Relaxed crystal structures

AlPO4 (P-1), relaxed in r2SCAN:
{"group": "P-1", "cell": {"a": 6.139, "b": 7.528, "c": 8.595, "alpha": 98.13, "beta": 104.67, "gamma": 102.09}, "sites": [["Al", "2i", 0.0172, 0.1995, 0.4795], ["Al", "2i", 0.238, 0.8102, 0.0812], ["Al", "2i", 0.4682, 0.3953, 0.7109], ["P", "2i", 0.0093, 0.5069, 0.7599], ["P", "2i", 0.2002, 0.0961, 0.8436], ["P", "2i", 0.4773, 0.1981, 0.3699], ["O", "2i", 0.0532, 0.3584, 0.345], ["O", "2i", 0.0621, 0.0315, 0.6551], ["O", "2i", 0.0671, 0.199, 0.9325], ["O", "2i", 0.1377, 0.3809, 0.6736], ["O", "2i", 0.1711, 0.593, 0.928], ["O", "2i", 0.2242, 0.6222, 0.2337], ["O", "2i", 0.2617, 0.9368, 0.9158], ["O", "2i", 0.2803, 0.8059, 0.5387], ["O", "2i", 0.3429, 0.0204, 0.2494], ["O", "2i", 0.3558, 0.2304, 0.5119], ["O", "2i", 0.4391, 0.2331, 0.8509], ["O", "2i", 0.4781, 0.366, 0.2879]]}

AlPO4 (I-4), relaxed in r2SCAN:
{"group": "I-4", "cell": {"a": 8.817, "c": 8.2}, "sites": [["Al", "8g", 0.1243, 0.0975, 0.1051], ["P", "8g", 0.2102, 0.1134, 0.4601], ["O", "8g", 0.1218, 0.0755, 0.8846], ["O", "8g", 0.0464, 0.1879, 0.4562], ["O", "8g", 0.2477, 0.0908, 0.2835], ["O", "8g", 0.3147, 0.1971, 0.5687]]}

AlPO4 (P42/m), relaxed in r2SCAN:
{"group": "P4_2/m", "cell": {"a": 4.734, "c": 8.481}, "sites": [["Al", "2c", 0, 0.5, 0], ["P", "2e", 0, 0, 0.25], ["O", "8k", 0.0881, 0.2506, 0.1483]]}

AlPO4 (P6422), relaxed in r2SCAN:
{"group": "P6_422", "cell": {"a": 5.122, "c": 11.27}, "sites": [["Al", "3c", 0.5, 0, 0], ["P", "3d", 0.5, 0, 0.5], ["O", "12k", 0.4203, 0.2264, 0.0892]]}

AlPO4 (P2), relaxed in r2SCAN:
{"group": "P2", "cell": {"a": 5.271, "b": 11.217, "c": 5.184, "beta": 123.54}, "sites": [["Al", "1b", 0, 0, 0.5], ["Al", "1d", 0.5, 0.1568, 0.5], ["P", "1c", 0.5, 0.3308, 0], ["P", "1b", 0, 0.4963, 0.5], ["Al", "1d", 0.5, 0.6599, 0.5], ["P", "1c", 0.5, 0.817, 0], ["O", "2e", 0.1756, 0.0863, 0.3772], ["O", "2e", 0.4346, 0.2694, 0.2082], ["O", "2e", 0.7889, 0.4175, 0.2046], ["O", "2e", 0.1939, 0.5639, 0.422], ["O", "2e", 0.406, 0.7328, 0.1712], ["O", "2e", 0.7723, 0.8904, 0.2193]]}
